Relaxed structures from a DFT study of gaseous GeCp2; name: bis(cyclopentadienyl)germanium

They can include metastable forms and fragments. An ion may have rearranged or come apart. Learned potentials proposed many of the starting structures.

The neutral form of GeCp2 (10 C, 1 Ge and 10 H atoms, singlet), relaxed in ωB97X-D3(BJ):
21
pbc="F F F"
Ge 0.186 0.336 0.382
C 1.87 0.746 -1.514
C 2.824 0.587 -0.483
C 2.648 -0.684 0.098
C 1.574 -1.334 -0.566
C 1.09 -0.445 -1.581
H 1.741 1.625 -2.147
H 3.539 1.344 -0.158
H 3.21 -1.089 0.941
H 1.215 -2.347 -0.381
H 0.317 -0.671 -2.316
C -2.043 0.465 -0.408
C -2.271 1.367 0.665
C -2.15 0.655 1.875
C -1.847 -0.693 1.574
C -1.786 -0.826 0.157
H -2.107 0.695 -1.473
H -2.467 2.435 0.564
H -2.22 1.082 2.876
H -1.681 -1.495 2.295
H -1.643 -1.753 -0.399

The cation of GeCp2 (10 C, 1 Ge and 10 H atoms, charge +1, doublet), relaxed in ωB97X-D3(BJ):
21
pbc="F F F"
Ge -0.341 0.792 0.366
C 1.706 0.453 -1.917
C 2.563 0.988 -0.891
C 2.67 0.022 0.177
C 1.949 -1.087 -0.199
C 1.341 -0.816 -1.525
H 1.457 0.945 -2.858
H 3.061 1.959 -0.921
H 3.267 0.14 1.081
H 1.869 -2.028 0.349
H 0.745 -1.529 -2.1
C -2.236 -0.194 -0.333
C -2.648 0.956 0.399
C -2.215 0.804 1.743
C -1.531 -0.438 1.851
C -1.543 -1.062 0.566
H -2.409 -0.378 -1.394
H -3.179 1.816 -0.011
H -2.352 1.529 2.546
H -1.067 -0.841 2.753
H -1.109 -2.03 0.318

The anion of GeCp2 (10 C, 1 Ge and 10 H atoms, charge -1, doublet), relaxed in ωB97X-D3(BJ):
21
pbc="F F F"
Ge 0.468 1.292 1.188
C 1.406 -2.277 0.385
C 1.651 -1.64 -0.89
C 2.12 -0.365 -0.658
C 2.124 -0.122 0.777
C 1.727 -1.384 1.387
H 0.994 -3.28 0.524
H 1.445 -2.083 -1.869
H 2.388 0.378 -1.414
H 2.875 0.525 1.245
H 1.645 -1.555 2.463
C -1.041 0.969 -1.181
C -2.107 1.843 -1.182
C -2.858 1.647 0.039
C -2.25 0.652 0.773
C -1.036 0.232 0.078
H -0.277 0.864 -1.953
H -2.328 2.59 -1.95
H -3.745 2.215 0.337
H -2.563 0.284 1.753
H -0.638 -0.787 0.149

The neutral form of GeCp (5 C, 1 Ge and 5 H atoms, doublet), relaxed in ωB97X-D3(BJ):
11
pbc="F F F"
Ge 0.233 -0.628 -1.93
C 0.989 0.556 -0.284
C 0.882 -0.715 0.36
C -0.463 -0.863 0.818
C -1.199 0.22 0.376
C -0.337 1.079 -0.373
H 1.899 1.053 -0.581
H 1.713 -1.366 0.593
H -0.85 -1.73 1.334
H -2.266 0.356 0.486
H -0.601 2.038 -0.798

The cation of GeCp (5 C, 1 Ge and 5 H atoms, charge +1, singlet), relaxed in ωB97X-D3(BJ):
11
pbc="F F F"
Ge 1.176 -0.037 1.228
C -0.994 0.096 0.707
C -0.312 1.18 0.087
C 0.63 0.639 -0.832
C 0.531 -0.78 -0.78
C -0.473 -1.116 0.172
H -1.759 0.178 1.468
H -0.469 2.23 0.292
H 1.316 1.206 -1.447
H 1.128 -1.48 -1.348
H -0.774 -2.116 0.453

The anion of GeCp (5 C, 1 Ge and 5 H atoms, charge -1, triplet), relaxed in ωB97X-D3(BJ):
11
pbc="F F F"
Ge 0.902 -0.374 -2.392
C -0.614 -0.429 -0.772
C -0.607 0.956 -0.35
C 0.15 1.063 0.793
C 0.596 -0.25 1.168
C 0.112 -1.153 0.251
H -1.432 -0.868 -1.335
H -1.071 1.768 -0.896
H 0.42 1.986 1.294
H 1.254 -0.477 1.999
H 0.29 -2.221 0.24
